Relaxed structures from a DFT study of atomic B adsorbed on Si-terminated MnP-type RhSi(011) (axes b < a < c)

They can include metastable forms and reference structures, such as a clean host or a free molecule. Learned potentials proposed many of the starting structures, and made any amorphous part.

A slab (BRh48Si48), relaxed in rev-vdW-DF2 with the first 48 atoms held:
97
Lattice="13.2151 0 0 -5.5688 11.9845 0 0 0 20" pbc="T T F"
Si 12.645 1.027 6
Si 5.431 1.414 6
Si 7.949 4.023 6
Si 0.735 4.41 6
Si 3.253 7.019 6
Si 9.255 7.406 6
Si -1.443 10.016 6
Si 4.559 10.403 6
Rh 10.353 0.718 6.726
Rh 1.421 2.201 6.726
Rh 5.657 3.714 6.726
Rh 9.94 5.197 6.726
Rh 0.961 6.71 6.726
Rh 5.244 8.194 6.726
Rh -3.735 9.707 6.726
Rh 0.548 11.19 6.726
Rh 3.475 0.243 6.992
Rh 7.711 1.756 6.992
Rh -1.221 3.239 6.992
Rh 3.015 4.752 6.992
Rh 7.298 6.235 6.992
Rh -1.681 7.748 6.992
Rh 2.602 9.231 6.992
Rh 6.838 10.744 6.992
Si 3.701 2.543 7.718
Si 9.702 2.93 7.718
Si -0.995 5.539 7.718
Si 5.006 5.926 7.718
Si 7.524 8.535 7.718
Si 0.31 8.922 7.718
Si 2.828 11.531 7.718
Si -4.386 11.918 7.718
Si 0.161 2.173 8.795
Si 6.162 2.559 8.795
Si 8.68 5.169 8.795
Si 1.466 5.556 8.795
Si 3.984 8.165 8.795
Si -3.23 8.552 8.795
Si -0.712 11.161 8.795
Si 5.289 11.548 8.795
Rh 6.848 0.35 9.521
Rh 11.084 1.863 9.521
Rh 2.152 3.346 9.521
Rh 6.388 4.859 9.521
Rh -2.544 6.343 9.521
Rh 1.692 7.856 9.521
Rh 5.975 9.339 9.521
Rh -3.004 10.852 9.521
Rh 4.229 1.396 9.735
Rh 8.44 2.925 9.73
Rh -0.466 4.39 9.735
Rh 3.745 5.926 9.712
Rh 8.04 7.383 9.745
Rh -0.951 8.912 9.731
Rh 3.352 10.383 9.736
Rh 7.583 11.921 9.752
Si 4.439 3.723 10.422
Si 9.123 0.713 10.476
Si 1.942 1.089 10.509
Si 10.448 4.079 10.48
Si -0.269 6.7 10.468
Si 5.76 7.057 10.498
Si 8.254 9.695 10.486
Si 1.061 10.061 10.483
Si 5.603 0.412 11.647
Si 2.322 6.797 11.629
Si 11.71 0.792 11.669
Si 0.957 3.409 11.704
Si 6.95 3.811 11.696
Si 9.422 6.448 11.668
Si 4.748 9.449 11.668
Si -2.386 9.77 11.664
Rh 7.688 1.578 12.242
Rh 3.004 4.562 12.153
Rh 3.297 0.144 12.26
Rh -1.376 3.161 12.258
Rh 7.126 6.14 12.311
Rh -1.678 7.557 12.255
Rh 2.452 9.153 12.273
Rh 6.842 10.566 12.272
Rh 4.975 2.587 12.383
Rh 0.719 1.165 12.532
Rh 9.223 4.16 12.494
Rh 0.337 5.62 12.469
Rh 4.532 7.135 12.487
Rh 8.835 8.622 12.504
Rh -0.154 10.136 12.504
Rh 4.139 11.631 12.494
Si 9.925 1.952 13.022
Si -1.978 5.33 13.027
Si 0.555 7.922 13.037
Si 1.84 11.328 13.041
Si 6.528 8.325 13.06
Si -4.143 10.916 13.08
Si 2.7 2.265 13.342
Si 5.261 4.949 13.326
B 3.885 3.699 13.912

A slab (BRh48Si48), relaxed in rev-vdW-DF2 with the first 48 atoms held:
97
Lattice="13.2151 0 0 -5.5688 11.9845 0 0 0 20" pbc="T T F"
Si 12.645 1.027 6
Si 5.431 1.414 6
Si 7.949 4.023 6
Si 0.735 4.41 6
Si 3.253 7.019 6
Si 9.255 7.406 6
Si -1.443 10.016 6
Si 4.559 10.403 6
Rh 10.353 0.718 6.726
Rh 1.421 2.201 6.726
Rh 5.657 3.714 6.726
Rh 9.94 5.197 6.726
Rh 0.961 6.71 6.726
Rh 5.244 8.194 6.726
Rh -3.735 9.707 6.726
Rh 0.548 11.19 6.726
Rh 3.475 0.243 6.992
Rh 7.711 1.756 6.992
Rh -1.221 3.239 6.992
Rh 3.015 4.752 6.992
Rh 7.298 6.235 6.992
Rh -1.681 7.748 6.992
Rh 2.602 9.231 6.992
Rh 6.838 10.744 6.992
Si 3.701 2.543 7.718
Si 9.702 2.93 7.718
Si -0.995 5.539 7.718
Si 5.006 5.926 7.718
Si 7.524 8.535 7.718
Si 0.31 8.922 7.718
Si 2.828 11.531 7.718
Si -4.386 11.918 7.718
Si 0.161 2.173 8.795
Si 6.162 2.559 8.795
Si 8.68 5.169 8.795
Si 1.466 5.556 8.795
Si 3.984 8.165 8.795
Si -3.23 8.552 8.795
Si -0.712 11.161 8.795
Si 5.289 11.548 8.795
Rh 6.848 0.35 9.521
Rh 11.084 1.863 9.521
Rh 2.152 3.346 9.521
Rh 6.388 4.859 9.521
Rh -2.544 6.343 9.521
Rh 1.692 7.856 9.521
Rh 5.975 9.339 9.521
Rh -3.004 10.852 9.521
Rh 4.227 1.403 9.739
Rh -0.473 4.405 9.741
Rh 3.75 5.921 9.74
Rh 8.005 7.366 9.726
Rh 3.354 10.392 9.741
Rh 7.576 11.903 9.744
Rh 8.463 2.952 9.761
Rh -0.952 8.904 9.765
Si 9.127 0.724 10.495
Si 1.93 1.091 10.486
Si 4.436 3.719 10.492
Si 10.474 4.082 10.534
Si -0.276 6.704 10.545
Si 5.752 7.058 10.526
Si 8.27 9.666 10.549
Si 1.066 10.073 10.489
Si 9.453 6.573 11.43
Si 5.643 0.508 11.67
Si 11.73 0.845 11.671
Si 0.918 3.521 11.68
Si 7.026 3.88 11.675
Si 2.335 6.819 11.68
Si 4.773 9.489 11.663
Si -2.373 9.805 11.686
Rh 3.335 0.197 12.274
Rh 7.74 1.64 12.295
Rh -1.389 3.226 12.34
Rh 3.038 4.622 12.285
Rh 2.475 9.182 12.288
Rh 6.89 10.594 12.295
Rh -1.712 7.612 12.389
Rh 0.735 1.206 12.511
Rh 5.04 2.685 12.512
Rh -0.132 10.186 12.507
Rh 4.174 11.669 12.517
Rh 9.226 4.262 12.551
Rh 0.31 5.686 12.569
Rh 7.274 6.209 12.57
Rh 4.606 7.184 12.553
Rh 8.888 8.629 12.724
Si 2.733 2.384 13.029
Si 1.865 11.374 13.029
Si 9.95 2.006 13.068
Si 5.271 4.973 13.112
Si 0.561 7.981 13.074
Si 6.55 8.411 13.104
Si -4.117 10.983 13.081
Si -1.961 5.377 13.338
B 9.428 6.342 13.415

A slab (BRh48Si48), relaxed in rev-vdW-DF2 with the first 48 atoms held:
97
Lattice="13.2151 0 0 -5.5688 11.9845 0 0 0 20" pbc="T T F"
Si 12.645 1.027 6
Si 5.431 1.414 6
Si 7.949 4.023 6
Si 0.735 4.41 6
Si 3.253 7.019 6
Si 9.255 7.406 6
Si -1.443 10.016 6
Si 4.559 10.403 6
Rh 10.353 0.718 6.726
Rh 1.421 2.201 6.726
Rh 5.657 3.714 6.726
Rh 9.94 5.197 6.726
Rh 0.961 6.71 6.726
Rh 5.244 8.194 6.726
Rh -3.735 9.707 6.726
Rh 0.548 11.19 6.726
Rh 3.475 0.243 6.992
Rh 7.711 1.756 6.992
Rh -1.221 3.239 6.992
Rh 3.015 4.752 6.992
Rh 7.298 6.235 6.992
Rh -1.681 7.748 6.992
Rh 2.602 9.231 6.992
Rh 6.838 10.744 6.992
Si 3.701 2.543 7.718
Si 9.702 2.93 7.718
Si -0.995 5.539 7.718
Si 5.006 5.926 7.718
Si 7.524 8.535 7.718
Si 0.31 8.922 7.718
Si 2.828 11.531 7.718
Si -4.386 11.918 7.718
Si 0.161 2.173 8.795
Si 6.162 2.559 8.795
Si 8.68 5.169 8.795
Si 1.466 5.556 8.795
Si 3.984 8.165 8.795
Si -3.23 8.552 8.795
Si -0.712 11.161 8.795
Si 5.289 11.548 8.795
Rh 6.848 0.35 9.521
Rh 11.084 1.863 9.521
Rh 2.152 3.346 9.521
Rh 6.388 4.859 9.521
Rh -2.544 6.343 9.521
Rh 1.692 7.856 9.521
Rh 5.975 9.339 9.521
Rh -3.004 10.852 9.521
Rh 8.447 2.926 9.739
Rh -0.47 4.398 9.74
Rh 3.751 5.923 9.74
Rh -0.953 8.866 9.728
Rh 3.343 10.389 9.744
Rh 7.581 11.914 9.74
Rh 4.217 1.391 9.764
Rh 8.067 7.42 9.761
Si 9.132 0.712 10.486
Si 1.935 1.078 10.543
Si 4.425 3.713 10.489
Si 10.459 4.091 10.492
Si -0.283 6.691 10.526
Si 5.766 7.084 10.495
Si 8.244 9.721 10.532
Si 1.023 10.075 10.548
Si -2.282 9.845 11.431
Si 5.632 0.481 11.686
Si 11.761 0.816 11.68
Si 0.94 3.492 11.68
Si 7.038 3.832 11.67
Si 9.513 6.506 11.675
Si 2.334 6.827 11.663
Si 4.778 9.495 11.671
Rh 7.728 1.608 12.274
Rh -1.349 3.203 12.284
Rh 3.023 4.615 12.287
Rh 7.18 6.21 12.295
Rh 2.444 9.213 12.295
Rh 6.898 10.585 12.339
Rh 3.363 0.16 12.383
Rh 5.033 2.674 12.507
Rh 9.265 4.202 12.512
Rh 4.563 7.204 12.517
Rh 8.931 8.661 12.549
Rh 4.17 11.66 12.511
Rh 0.765 1.177 12.569
Rh 0.314 5.706 12.553
Rh -1.696 7.714 12.576
Rh -0.181 10.195 12.72
Si 9.966 1.983 13.029
Si 5.269 4.985 13.029
Si 2.74 2.373 13.073
Si -1.971 5.375 13.114
Si 0.608 7.984 13.103
Si 6.581 8.369 13.069
Si 1.865 11.38 13.081
Si -4.122 10.972 13.332
B -2.488 9.702 13.418
